Relaxed structures from a DFT study of the aqueous equilibrium [Cu(H2O)6]²⁺ + C10H12N2O8⁴⁻ ⇌ [Cu(C10H12N2O8)]²⁻ + 6 H2O; ligand, in any protonation state: ethylenediaminetetraacetate

They can include metastable forms and fragments. Learned potentials proposed many of the starting structures.

A dissolved species (10 C, 1 Cu, 12 H, 2 N and 8 O atoms, charge -2, doublet), relaxed in B3LYP-D4 in a continuum of water:
33
pbc="F F F"
Cu -0.318 -0.817 1.009
O -2.197 -1.863 0.854
C -2.738 -1.814 -0.295
O -3.736 -2.487 -0.64
C -2.1 -0.899 -1.357
N -1.303 0.176 -0.778
C -2.114 1.251 -0.198
C -1.882 1.513 1.292
O -1.146 0.695 1.948
O -2.436 2.501 1.809
C -0.188 0.658 -1.604
C 0.932 1.267 -0.758
N 1.49 0.299 0.195
C 2.31 -0.742 -0.431
C 1.649 -2.118 -0.542
O 0.521 -2.303 0.037
O 2.245 -3.007 -1.177
C 2.092 0.866 1.396
C 2.005 -0.073 2.614
O 1.094 -0.961 2.621
O 2.818 0.116 3.546
H -1.444 -1.544 -1.962
H -2.897 -0.523 -2.023
H -3.185 1.014 -0.301
H -1.958 2.201 -0.735
H -0.529 1.418 -2.331
H 0.199 -0.192 -2.184
H 1.713 1.654 -1.439
H 0.548 2.124 -0.188
H 2.629 -0.442 -1.443
H 3.235 -0.895 0.148
H 3.149 1.15 1.246
H 1.544 1.778 1.673

A dissolved species (10 C, 1 Cu, 14 H, 2 N and 9 O atoms, charge -2, doublet), relaxed in B3LYP-D4 in a continuum of water:
36
pbc="F F F"
Cu 0.739 -0.611 0.76
O 2.827 -0.084 -3.914
C 2.235 -0.419 -2.859
O 2.547 -1.431 -2.161
C 1.095 0.513 -2.421
N 0.103 -0.008 -1.477
C -0.588 -1.201 -1.974
C -0.912 -2.264 -0.919
O -0.378 -2.177 0.239
O -1.664 -3.2 -1.257
C -0.838 1.073 -1.129
C -1.705 0.758 0.08
N -0.903 0.548 1.309
C -0.343 1.815 1.839
C 1.13 2.04 1.509
O 1.798 1.029 1.091
O 1.62 3.166 1.698
C -1.651 -0.187 2.344
C -0.74 -0.871 3.378
O 0.455 -1.109 3.042
O -1.269 -1.183 4.473
H 0.607 0.881 -3.344
H 1.583 1.385 -1.957
H -1.527 -0.942 -2.497
H 0.044 -1.717 -2.709
H -1.508 1.294 -1.982
H -0.254 1.986 -0.943
H -2.418 1.586 0.234
H -2.3 -0.147 -0.095
H -0.932 2.677 1.491
H -0.406 1.811 2.937
H -2.228 -0.986 1.858
H -2.367 0.475 2.858
O 2.435 -1.683 0.385
H 2.498 -1.592 -0.624
H 3.213 -1.224 0.737

A dissolved species (10 C, 1 Cu, 14 H, 2 N and 9 O atoms, charge -2, doublet), relaxed in B3LYP-D4 in a continuum of water:
36
pbc="F F F"
Cu -0.271 0.104 1.19
O 4.8 0.581 0.285
C 3.567 0.648 0.514
O 3.067 1.194 1.544
C 2.665 -0.028 -0.53
N 1.269 0.411 -0.626
C 1.145 1.838 -0.932
C -0.047 2.555 -0.29
O -0.697 1.973 0.645
O -0.31 3.706 -0.69
C 0.579 -0.435 -1.62
C -0.938 -0.321 -1.577
N -1.498 -0.731 -0.268
C -1.433 -2.198 -0.06
C -0.283 -2.657 0.834
O 0.299 -1.763 1.544
O 0.004 -3.866 0.864
C -2.863 -0.215 -0.06
C -3.264 -0.14 1.423
O -2.337 -0.1 2.282
O -4.494 -0.08 1.67
H 2.668 -1.101 -0.274
H 3.175 0.063 -1.507
H 1.109 2.022 -2.022
H 2.028 2.374 -0.556
H 0.879 -1.478 -1.444
H 0.912 -0.179 -2.644
H -1.256 0.711 -1.773
H -1.363 -0.946 -2.38
H -1.384 -2.727 -1.024
H -2.353 -2.535 0.441
H -3.6 -0.817 -0.616
H -2.912 0.811 -0.449
O 0.86 0.757 2.76
H 1.739 0.945 2.285
H 0.54 1.622 3.059

A dissolved species (10 C, 1 Cu, 14 H, 2 N and 9 O atoms, charge -2, doublet), relaxed in B3LYP-D4 in a continuum of water:
36
pbc="F F F"
Cu 0.042 -0.899 0.704
O 2.676 2.704 2.139
C 1.679 1.95 2.031
O 1.22 1.233 2.967
C 1.039 1.95 0.632
N -0.229 1.211 0.423
C -1.312 1.87 1.198
C -2.638 1.089 1.247
O -3.67 1.666 0.83
O -2.613 -0.076 1.749
C -0.588 1.24 -1.026
C 0.292 0.317 -1.85
N 0.253 -1.064 -1.305
C 1.517 -1.792 -1.552
C 2.598 -1.49 -0.503
O 2.197 -1.12 0.645
O 3.789 -1.678 -0.826
C -0.921 -1.842 -1.748
C -1.279 -2.918 -0.719
O -0.869 -2.711 0.478
O -1.961 -3.894 -1.072
H 1.802 1.543 -0.043
H 0.889 3.005 0.343
H -0.967 1.993 2.232
H -1.491 2.87 0.773
H -1.639 0.934 -1.115
H -0.514 2.271 -1.412
H -0.038 0.322 -2.902
H 1.335 0.655 -1.837
H 1.889 -1.583 -2.567
H 1.324 -2.873 -1.488
H -1.792 -1.174 -1.824
H -0.751 -2.287 -2.741
O -0.281 -0.849 2.667
H -1.232 -0.552 2.574
H 0.247 -0.023 2.898

A dissolved species (10 C, 1 Cu, 14 H, 2 N and 9 O atoms, charge -2, doublet), relaxed in B3LYP-D4 in a continuum of water:
36
pbc="F F F"
Cu 0.73 -0.03 0.883
O 0.156 3.231 1.156
C -0.132 3.277 -0.075
O -0.01 4.299 -0.793
C -0.654 2.04 -0.825
N -1.003 0.827 -0.048
C -2.171 1.122 0.822
C -2.513 0.014 1.835
O -1.638 -0.268 2.71
O -3.647 -0.516 1.762
C -1.369 -0.275 -0.988
C -0.153 -0.849 -1.69
N 0.858 -1.295 -0.698
C 0.585 -2.635 -0.139
C 1.178 -2.77 1.266
O 1.386 -1.673 1.897
O 1.387 -3.902 1.732
C 2.236 -1.193 -1.224
C 2.829 0.217 -1.081
O 2.364 0.944 -0.148
O 3.761 0.536 -1.85
H 0.125 1.783 -1.553
H -1.539 2.36 -1.403
H -1.952 2.033 1.392
H -3.047 1.317 0.182
H -1.868 -1.059 -0.404
H -2.095 0.091 -1.733
H 0.318 -0.098 -2.337
H -0.452 -1.691 -2.335
H -0.502 -2.773 -0.039
H 0.963 -3.427 -0.803
H 2.274 -1.527 -2.272
H 2.89 -1.859 -0.642
O 0.598 1.082 2.528
H 0.387 1.971 2.106
H -0.281 0.695 2.813

A dissolved species (10 C, 1 Cu, 14 H, 2 N and 9 O atoms, charge -2, doublet), relaxed in B3LYP-D4 in a continuum of water:
36
pbc="F F F"
Cu -0.318 0.646 -0.987
O -3.866 0.981 2.731
C -3.128 0.728 1.748
O -3.497 0.835 0.539
C -1.692 0.303 2.093
N -0.927 -0.422 1.075
C -1.577 -1.663 0.647
C -1.446 -1.998 -0.843
O -0.998 -1.11 -1.645
O -1.822 -3.128 -1.213
C 0.438 -0.658 1.581
C 1.415 -1.108 0.505
N 1.582 -0.095 -0.563
C 2.379 1.071 -0.113
C 1.549 2.3 0.249
O 2.098 3.233 0.859
O 0.328 2.317 -0.14
C 2.128 -0.675 -1.803
C 1.834 0.177 -3.05
O 0.865 0.987 -2.993
O 2.559 -0.029 -4.054
H -1.152 1.235 2.328
H -1.744 -0.275 3.035
H -2.659 -1.598 0.827
H -1.218 -2.534 1.225
H 0.796 0.272 2.046
H 0.429 -1.427 2.378
H 2.39 -1.322 0.975
H 1.074 -2.04 0.037
H 3.021 0.8 0.739
H 3.049 1.391 -0.925
H 1.653 -1.652 -1.971
H 3.214 -0.843 -1.714
O -2.087 1.533 -1.481
H -2.661 1.269 -0.685
H -2.006 2.498 -1.435

A dissolved species (10 C, 1 Cu, 14 H, 2 N and 9 O atoms, charge -2, doublet), relaxed in B3LYP-D4 in a continuum of water:
36
pbc="F F F"
Cu 0.298 1.173 -0.22
O -3.904 0.734 2.768
C -2.791 0.868 2.204
O -2.08 1.916 2.282
C -2.338 -0.323 1.347
N -0.906 -0.467 1.062
C -0.099 -0.597 2.277
C 1.299 0.029 2.218
O 1.586 0.83 1.264
O 2.091 -0.247 3.141
C -0.723 -1.61 0.147
C 0.654 -1.669 -0.496
N 0.945 -0.469 -1.318
C 2.387 -0.307 -1.572
C 2.785 1.139 -1.917
O 2.003 2.066 -1.559
O 3.889 1.294 -2.495
C 0.164 -0.446 -2.577
C -1.068 0.456 -2.537
O -1.125 1.325 -1.598
O -1.923 0.34 -3.432
H -2.739 -1.237 1.825
H -2.867 -0.216 0.386
H -0.6 -0.082 3.109
H 0.012 -1.653 2.586
H -1.495 -1.545 -0.633
H -0.893 -2.565 0.68
H 1.437 -1.753 0.269
H 0.716 -2.575 -1.122
H 2.936 -0.571 -0.657
H 2.725 -0.987 -2.37
H 0.794 -0.053 -3.389
H -0.134 -1.464 -2.871
O -0.355 2.89 0.664
H 0.35 3.266 1.212
H -1.033 2.511 1.321

A dissolved species (10 C, 1 Cu, 16 H, 2 N and 10 O atoms, charge -2, doublet), relaxed in B3LYP-D4 in a continuum of water:
39
pbc="F F F"
Cu 0.372 -0.971 0.426
O 0.308 0.062 2.109
C -0.668 0.848 2.369
O -0.72 1.554 3.394
C -1.856 0.907 1.404
N -1.666 0.207 0.13
C -2.885 -0.459 -0.344
C -3.555 -1.486 0.58
O -4.764 -1.719 0.343
O -2.886 -2.062 1.492
C -1.188 1.114 -0.932
C 0.213 1.655 -0.702
N 1.252 0.591 -0.686
C 2.481 1.03 0.007
C 3.267 2.218 -0.59
O 2.951 2.68 -1.715
O 4.219 2.626 0.133
C 1.519 0.029 -2.031
C 0.901 -1.345 -2.274
O 0.413 -1.963 -1.26
O 0.927 -1.817 -3.422
H -2.12 1.97 1.253
H -2.693 0.457 1.956
H -3.658 0.285 -0.615
H -2.638 -1.003 -1.271
H -1.872 1.979 -1.035
H -1.225 0.568 -1.886
H 0.438 2.381 -1.496
H 0.273 2.196 0.252
H 3.174 0.179 0.051
H 2.218 1.284 1.042
H 1.181 0.713 -2.822
H 2.603 -0.1 -2.166
O 2.554 -2.023 1.157
O -0.393 -2.619 1.395
H -0.321 -3.399 0.823
H 3.017 -1.432 1.771
H 2.214 -2.734 1.721
H -1.385 -2.404 1.438

A dissolved species with 12 outer waters (10 C, 1 Cu, 36 H, 2 N and 20 O atoms, charge -2, doublet), relaxed in B3LYP-D4 in a continuum of water:
69
pbc="F F F"
Cu -0.663 0.578 -0.171
O 0.257 0.001 -1.919
C 1.466 -0.345 -1.803
O 2.123 -0.872 -2.748
C 2.18 -0.178 -0.456
N 1.555 0.82 0.395
C 1.875 2.201 0.045
C 0.673 3.063 -0.355
O -0.451 2.497 -0.566
O 0.847 4.295 -0.481
C 1.511 0.544 1.833
C 0.34 1.266 2.506
N -0.979 0.898 1.938
C -1.978 1.969 2.043
C -3.01 1.946 0.91
O -2.913 1.055 0.022
O -3.883 2.858 0.927
C -1.477 -0.395 2.441
C -1.178 -1.574 1.527
O -0.9 -1.321 0.304
O -1.25 -2.728 1.997
H 2.125 -1.164 0.031
H 3.247 0.026 -0.651
H 2.561 2.223 -0.817
H 2.4 2.714 0.868
H 2.439 0.866 2.341
H 1.426 -0.543 1.974
H 0.464 2.35 2.389
H 0.363 1.053 3.588
H -1.469 2.939 1.984
H -2.512 1.939 3.008
H -1.084 -0.61 3.448
H -2.573 -0.361 2.525
O -3.746 4.356 -1.49
H -3.922 3.836 -0.676
H -2.926 4.855 -1.267
O -3.251 1.833 -2.641
H -3.167 1.449 -1.741
H -3.389 2.783 -2.436
O 4.463 0.491 -3.511
H 5.187 0.056 -3.038
H 3.66 0.008 -3.22
O 1.448 -3.819 2.204
H 1.742 -3.859 1.26
H 0.56 -3.416 2.165
O 2.09 -4.163 -0.437
H 1.238 -3.893 -0.858
H 2.786 -3.675 -0.932
O -1.702 -4.937 0.377
H -1.29 -4.621 -0.453
H -1.597 -4.155 0.969
O 0.354 -2.504 -4.053
H 1.042 -1.881 -3.712
H 0.849 -3.2 -4.511
O -1.526 5.751 -0.511
H -1.919 5.631 0.383
H -0.698 5.213 -0.511
O 0.21 -6.387 1.85
H -0.495 -5.996 1.286
H 0.743 -5.599 2.092
O -3.004 5.304 1.831
H -3.35 4.406 1.599
H -2.517 5.176 2.659
O -0.324 -3.373 -1.495
H -0.532 -2.584 -0.947
H -0.162 -3.056 -2.413
O 3.985 -2.743 -1.924
H 3.372 -2.05 -2.267
H 4.254 -3.248 -2.706

A dissolved species with 12 outer waters (10 C, 1 Cu, 36 H, 2 N and 20 O atoms, charge -2, doublet), relaxed in B3LYP-D4 in a continuum of water:
69
pbc="F F F"
Cu -0.057 0.672 0.162
O 1.716 0.38 -1.267
C 2.53 -0.457 -0.79
O 3.428 -1.049 -1.45
C 2.409 -0.832 0.689
N 1.574 0.1 1.453
C 2.284 1.358 1.767
C 1.544 2.624 1.358
O 0.511 2.492 0.611
O 1.986 3.723 1.739
C 0.955 -0.523 2.647
C -0.332 0.178 3.085
N -1.339 0.162 2.021
C -2.308 1.247 2.004
C -2.702 1.671 0.582
O -1.885 1.438 -0.369
O -3.795 2.261 0.424
C -1.904 -1.152 1.735
C -1.36 -1.83 0.478
O -0.592 -1.177 -0.303
O -1.703 -3.012 0.246
H 1.949 -1.83 0.714
H 3.418 -0.928 1.122
H 3.247 1.384 1.234
H 2.518 1.42 2.841
H 1.668 -0.526 3.489
H 0.741 -1.572 2.404
H -0.126 1.225 3.349
H -0.696 -0.324 4.001
H -1.86 2.139 2.468
H -3.23 1.014 2.564
H -1.756 -1.848 2.578
H -2.994 -1.078 1.59
O 3.362 -1.549 -4.128
H 3.144 -2.491 -4.203
H 3.402 -1.373 -3.153
O 1.107 0.11 -3.926
H 1.833 -0.488 -4.207
H 1.348 0.306 -2.988
O -5.163 1.264 -1.875
H -4.786 1.652 -1.058
H -4.359 1.079 -2.409
O 0.854 6.114 1
H 1.277 5.259 1.269
H 1.588 6.674 0.704
O 4.499 -3.369 -0.547
H 5.136 -3.17 0.155
H 4.153 -2.485 -0.836
O -1.091 -1.333 -3.085
H -0.294 -0.886 -3.46
H -0.9 -1.382 -2.124
O -2.593 1.024 -2.993
H -2.329 1.287 -2.081
H -2.149 0.152 -3.106
O 0.158 -4.303 -1.303
H -0.215 -5.155 -1.573
H -0.568 -3.85 -0.808
O 2.232 -4.622 0.557
H 3.021 -4.184 0.168
H 1.52 -4.508 -0.112
O -3.218 4.486 -1.268
H -2.242 4.534 -1.143
H -3.487 3.707 -0.739
O -3.19 -4.527 1.99
H -2.646 -3.963 1.39
H -2.542 -5.008 2.526
O -0.453 4.576 -0.951
H -0.084 5.296 -0.395
H -0.165 3.775 -0.46

A dissolved species with 12 outer waters (10 C, 1 Cu, 38 H, 2 N and 21 O atoms, charge -2, doublet), relaxed in B3LYP-D4 in a continuum of water:
72
pbc="F F F"
Cu 0.059 -0.188 0.604
O 2.37 -0.435 -3.859
C 1.587 -0.676 -2.895
O 1.722 -1.662 -2.119
C 0.457 0.335 -2.711
N -0.566 0.058 -1.701
C -1.339 -1.152 -1.989
C -1.743 -1.98 -0.769
O -1.206 -1.731 0.364
O -2.568 -2.903 -0.937
C -1.431 1.246 -1.56
C -2.295 1.215 -0.31
N -1.484 1.167 0.932
C -0.835 2.468 1.227
C 0.631 2.534 0.824
O 1.229 1.434 0.586
O 1.198 3.647 0.785
C -2.267 0.677 2.081
C -1.398 0.061 3.182
O -0.197 -0.203 2.924
O -1.979 -0.194 4.276
H 0.003 0.493 -3.709
H 0.953 1.282 -2.448
H -2.255 -0.926 -2.564
H -0.744 -1.836 -2.61
H -2.098 1.349 -2.437
H -0.787 2.137 -1.548
H -2.943 2.107 -0.299
H -2.956 0.339 -0.316
H -1.385 3.295 0.756
H -0.854 2.65 2.312
H -2.941 -0.118 1.736
H -2.894 1.478 2.505
O 1.633 -1.45 0.508
H 1.693 -1.602 -0.474
H 2.459 -0.949 0.746
O -1.028 -2.71 5.016
H -1.829 -3.08 5.446
H -1.272 -1.769 4.855
O -0.133 6.022 1.202
H -0.324 6.364 0.316
H 0.318 5.159 1.042
O -3.597 -3.555 5.911
H -3.915 -2.967 5.182
H -3.882 -3.119 6.728
O 5.275 -0.09 -1.109
H 4.988 -0.986 -1.406
H 4.967 0.513 -1.825
O 4.252 1.5 -3.16
H 4.869 1.606 -3.9
H 3.587 0.85 -3.48
O 1.79 1.29 -5.914
H 1.958 0.696 -5.141
H 1.662 2.166 -5.522
O -4.134 -1.94 3.733
H -3.546 -2.479 3.153
H -3.544 -1.196 3.985
O 4.281 -2.571 -1.882
H 3.344 -2.297 -2.055
H 4.621 -2.862 -2.741
O -2.102 -3.349 2.435
H -1.572 -3.165 3.24
H -1.736 -2.77 1.726
O -3.774 -3.422 -3.339
H -3.337 -3.208 -2.477
H -4.715 -3.497 -3.125
O 3.679 0.217 1.085
H 4.266 0.171 0.286
H 3.018 0.91 0.889
O 3.856 3.593 0
H 3.973 4.397 -0.526
H 2.908 3.612 0.274

A dissolved species with 12 outer waters (10 C, 1 Cu, 38 H, 2 N and 21 O atoms, charge -2, doublet), relaxed in B3LYP-D4 in a continuum of water:
72
pbc="F F F"
Cu 0.013 0.268 0.154
O 1.729 0.234 -4.584
C 1.107 -0.005 -3.513
O 1.301 -1.029 -2.798
C 0.085 1.058 -3.104
N -0.836 0.736 -2.011
C -1.7 -0.41 -2.31
C -2.039 -1.293 -1.111
O -1.334 -1.191 -0.047
O -2.976 -2.107 -1.225
C -1.62 1.942 -1.672
C -2.364 1.828 -0.349
N -1.447 1.619 0.798
C -0.722 2.855 1.177
C 0.728 2.908 0.711
O 1.234 1.835 0.226
O 1.367 3.967 0.844
C -2.125 1.003 1.954
C -1.163 0.251 2.877
O 0.018 0.072 2.482
O -1.639 -0.186 3.962
H -0.467 1.343 -4.02
H 0.673 1.941 -2.81
H -2.646 -0.097 -2.786
H -1.196 -1.08 -3.02
H -2.361 2.158 -2.464
H -0.929 2.796 -1.64
H -2.957 2.744 -0.194
H -3.073 0.991 -0.373
H -1.249 3.745 0.803
H -0.691 2.944 2.273
H -2.853 0.267 1.589
H -2.681 1.755 2.537
O 1.541 -1.034 -0.214
H 1.499 -1.076 -1.213
H 2.399 -0.606 0.02
O 3.879 -1.343 -5.31
H 3.831 -2.03 -4.614
H 3.115 -0.761 -5.082
O 2.593 -0.166 3.335
H 3.053 0.057 2.5
H 1.638 -0.054 3.117
O 1.361 2.491 -6.077
H 1.487 1.677 -5.527
H 2.15 2.533 -6.637
O 3.543 0.54 0.753
H 4.391 0.798 0.363
H 2.903 1.257 0.539
O 0.187 6.194 1.952
H 0.614 5.396 1.557
H 0.919 6.805 2.124
O -0.612 -2.803 4.183
H -0.853 -3.048 3.256
H -0.89 -1.863 4.248
O 2.134 -2.887 3.682
H 2.398 -1.942 3.582
H 1.182 -2.845 3.939
O 3.155 -3.006 -3.111
H 3.706 -2.946 -2.316
H 2.482 -2.287 -3.005
O -1.094 -3.452 1.538
H -1.299 -2.636 1.027
H -0.144 -3.612 1.324
O -4.791 -1.962 0.936
H -4.353 -1.911 1.814
H -4.075 -2.069 0.276
O 1.643 -3.558 1.03
H 1.635 -2.691 0.569
H 1.896 -3.341 1.961
O -3.839 -1.818 3.568
H -3.472 -2.678 3.826
H -3.099 -1.185 3.724
